Relaxed crystal structures

Cu3Ni4ScO12 (Im-3), relaxed in r2SCAN:
{"group": "Im-3", "cell": {"a": 7.104}, "sites": [["Sc", "2a", 0, 0, 0], ["Cu", "6b", 0, 0.5, 0.5], ["Ni", "8c", 0.25, 0.25, 0.25], ["O", "24g", 0, 0.1696, 0.3013]]}

LaAg3Ni4O12 (Im-3), relaxed in r2SCAN:
{"group": "Im-3", "cell": {"a": 7.406}, "sites": [["La", "2a", 0, 0, 0], ["Ag", "6b", 0, 0.5, 0.5], ["Ni", "8c", 0.25, 0.25, 0.25], ["O", "24g", 0, 0.1839, 0.2983]]}

Ag3Ni4ScO12 (Im-3), relaxed in r2SCAN:
{"group": "Im-3", "cell": {"a": 7.293}, "sites": [["Sc", "2a", 0, 0, 0], ["Ag", "6b", 0, 0.5, 0.5], ["Ni", "8c", 0.25, 0.25, 0.25], ["O", "24g", 0, 0.177, 0.2874]]}

NaCu3Ni4O12 (Im-3), relaxed in r2SCAN:
{"group": "Im-3", "cell": {"a": 7.079}, "sites": [["Na", "2a", 0, 0, 0], ["Cu", "6b", 0, 0.5, 0.5], ["Ni", "8c", 0.25, 0.25, 0.25], ["O", "24g", 0, 0.1783, 0.3118]]}
